Relaxed surfaces of KAu8Ga14 (I4/mmm)

Miller indices refer to the conventional cell with roughly a = 4.4 Å, c = 46.7 Å. A slab's termination, or an adsorbate's site, needn't be the most stable one. Unless it was free, the lattice is the bulk crystal's, which may come from another functional.

A (001) slab (16 Au, 28 Ga and 2 K atoms), relaxed in r2SCAN+rVV10:
46
Lattice="6.1654 0 0 0 6.1654 0 0 0 38.9342" pbc="T T F"
K 0 0 7.767
Au 3.083 0 9.289
Au 0 3.083 9.286
Ga 1.568 1.569 10.542
Ga 4.597 1.569 10.542
Ga 1.568 4.596 10.542
Ga 4.597 4.596 10.542
Au 0 0 11.997
Au 3.083 3.083 12.066
Ga 1.531 1.53 13.522
Ga 4.635 1.53 13.522
Ga 1.531 4.636 13.522
Ga 4.635 4.636 13.522
Au 3.083 0 15.018
Au 0 3.083 15.016
Ga 1.541 1.541 16.502
Ga 4.625 1.541 16.502
Ga 1.541 4.624 16.502
Ga 4.625 4.624 16.502
Au 0 0 17.978
Au 3.083 3.083 17.979
Ga 1.54 1.541 19.467
Ga 4.625 1.541 19.467
Ga 1.54 4.624 19.467
Ga 4.625 4.624 19.467
Au 3.083 0 20.955
Au 0 3.083 20.956
Ga 1.541 1.541 22.432
Ga 4.625 1.541 22.432
Ga 1.541 4.624 22.432
Ga 4.625 4.624 22.432
Au 0 0 23.919
Au 3.083 3.083 23.916
Ga 1.531 1.553 25.412
Ga 4.635 1.553 25.412
Ga 1.531 4.613 25.412
Ga 4.635 4.613 25.412
Au 3.083 0 26.868
Au 0 3.083 26.937
Ga 1.568 1.513 28.392
Ga 4.597 1.513 28.392
Ga 1.568 4.652 28.392
Ga 4.597 4.652 28.392
Au 0 0 29.648
Au 3.083 3.083 29.645
K 0 3.083 31.167

A (001) slab (8 Au, 14 Ga and 1 K atoms), relaxed in r2SCAN+rVV10 with the first 15 atoms held:
23
Lattice="4.3596 0 0 0 4.3596 0 0 0 37.5386" pbc="T T F"
Au 0 0 12.056
Ga 2.18 0 13.53
Ga 0 2.18 13.53
Au 2.18 2.18 15.02
Ga 2.18 0 16.501
Ga 0 2.18 16.501
Au 0 0 17.989
Ga 2.18 0 19.467
Ga 0 2.18 19.467
Au 2.18 2.18 20.945
Ga 2.18 0 22.433
Ga 0 2.18 22.433
Au 0 0 23.914
Ga 2.18 0 25.404
Ga 0 2.18 25.404
K 0 0 7.772
Au 2.18 2.18 9.262
Ga 2.18 0 10.56
Ga 0 2.18 10.56
Au 2.18 2.18 26.879
Ga 2.18 0 28.367
Ga 0 2.18 28.367
Au 0 0 29.626

A (107) slab (24 Au, 42 Ga and 3 K atoms), relaxed in r2SCAN+rVV10 with the first 25 atoms held:
69
Lattice="4.3596 0 0 -2.1798 27.9138 0 0 0 26.2163" pbc="T T F"
Ga 0 1.152 11.135
K 2.18 25.531 11.431
Ga 2.18 21.996 11.726
Ga 0 18.333 11.938
Ga 2.18 14.653 12.139
Ga 0 10.978 12.343
Ga 2.18 7.303 12.547
Au 0 23.171 12.493
Ga 0 3.623 12.748
Au 2.18 19.567 12.744
Au 0 15.893 12.949
Ga 0 27.874 12.96
Au 2.18 12.216 13.151
Au 0 8.549 13.361
Au 2.18 4.871 13.563
Ga 0 20.804 13.551
Au 0 1.197 13.768
Ga 2.18 17.141 13.763
Ga 0 13.462 13.965
Au 0 25.508 14.019
Ga 2.18 9.786 14.169
Ga 0 6.111 14.373
Ga 2.18 2.432 14.574
Ga 2.18 26.683 14.786
K 2.18 23.148 15.081
K -0.001 0.148 7.649
Ga 2.177 24.456 8.111
Ga 0 20.735 8.436
Ga 2.181 17.028 8.603
Ga 0.002 13.35 8.789
Au -0.004 25.623 8.838
Ga 2.181 9.655 8.998
Au 2.18 22.03 9.085
Ga 2.181 2.414 9.25
Ga 0.001 5.988 9.191
Au 0.001 18.301 9.289
Au 2.181 14.606 9.49
Au 0 10.923 9.702
Au 2.18 7.223 9.915
Ga 0 23.225 9.863
Au 0.001 3.548 10.064
Ga 2.181 19.568 10.061
Au 2.18 0.039 10.324
Ga 0.001 15.859 10.28
Ga 2.18 12.184 10.481
Ga 0 8.495 10.687
Ga 2.181 4.782 10.901
Ga 2.182 19.579 15.433
Ga 0 15.925 15.617
Ga 2.18 12.241 15.827
Ga 0 8.553 16.028
Ga 2.178 4.882 16.228
Au 0.002 20.725 16.171
Au 2.18 17.164 16.439
Ga -0.001 1.183 16.452
Au 0.001 13.497 16.608
Ga 0.001 25.427 16.639
Au 2.179 9.811 16.815
Au -0.002 6.123 17.019
Au 2.179 2.447 17.23
Ga 0 18.377 17.21
Ga 2.18 14.735 17.353
Au 2.181 26.618 17.422
Ga -0.002 11.07 17.526
Au 0.006 23.035 17.64
Ga 2.178 7.385 17.713
Ga -0.002 3.713 17.952
Ga 2.18 0.007 18.087
Ga 2.186 24.15 18.408

A (105) slab (24 Au, 42 Ga and 3 K atoms), relaxed in r2SCAN+rVV10 with the first 30 atoms held:
69
Lattice="4.3596 0 0 -2.1798 25.7903 0 0 0 29.0506" pbc="T T F"
Au 0 24.062 12.023
Ga 0 19.115 12.121
Au 0 14.392 12.324
Ga 0 9.525 12.46
Ga 2.18 25.404 12.648
Au 2.18 20.454 12.745
Au 2.18 10.861 13.082
Ga 2.18 5.911 13.18
Ga 0 21.79 13.368
Au 0 16.922 13.504
Ga 0 12.2 13.707
Au 0 7.253 13.805
Ga 0 2.301 13.902
Ga 2.18 18.194 14.097
Ga 2.18 8.604 14.435
Au 2.18 3.641 14.526
Ga 0 24.482 14.624
K 2.18 14.736 14.889
Ga 0 4.99 15.155
Au 0 0.041 15.253
Ga 2.18 20.868 15.344
Ga 2.18 11.278 15.682
Ga 2.18 1.38 15.877
Au 0 22.219 15.974
Ga 0 17.272 16.072
Au 0 12.55 16.275
Ga 0 7.682 16.411
Ga 2.18 23.561 16.599
Au 2.18 18.611 16.696
Au 2.18 9.018 17.034
Ga 2.177 15.306 7.832
Au -0.003 16.546 8.396
Ga -0.001 11.578 8.718
Au 2.179 12.997 9.136
Ga 2.177 7.861 9.338
Au -0.003 19.099 9.57
Ga -0.001 14.29 9.717
Au -0.003 9.235 9.829
Ga 2.177 20.419 9.991
Ga -0.003 4.206 10.079
Ga 2.177 10.602 10.396
Au 2.177 5.576 10.554
Ga 2.18 0.567 10.832
K 2.179 16.768 10.91
Ga -0.003 6.926 11.14
Ga 2.179 22.749 11.248
Au 0 1.912 11.304
Ga 2.18 13.15 11.767
Ga 2.18 3.293 11.872
Ga 2.18 4.065 17.159
Ga 0 19.969 17.324
Au 0.002 15.031 17.535
Ga 0 10.306 17.643
Au 0 5.43 17.756
Ga 0.001 0.454 17.876
Ga 2.181 16.313 17.972
Ga 2.18 6.754 18.299
Au 2.18 1.813 18.488
Ga 0.002 22.657 18.608
Ga 0 3.164 19.01
K 2.182 12.726 19.11
Au 2.182 24.002 19.216
Ga 2.183 19.074 19.307
Ga 0.002 25.341 19.738
Au 0.003 20.398 19.949
Ga 0.006 15.376 20.141
Au 2.186 16.707 20.517
Ga 2.183 21.754 20.469
Ga 0.005 18.051 21.004
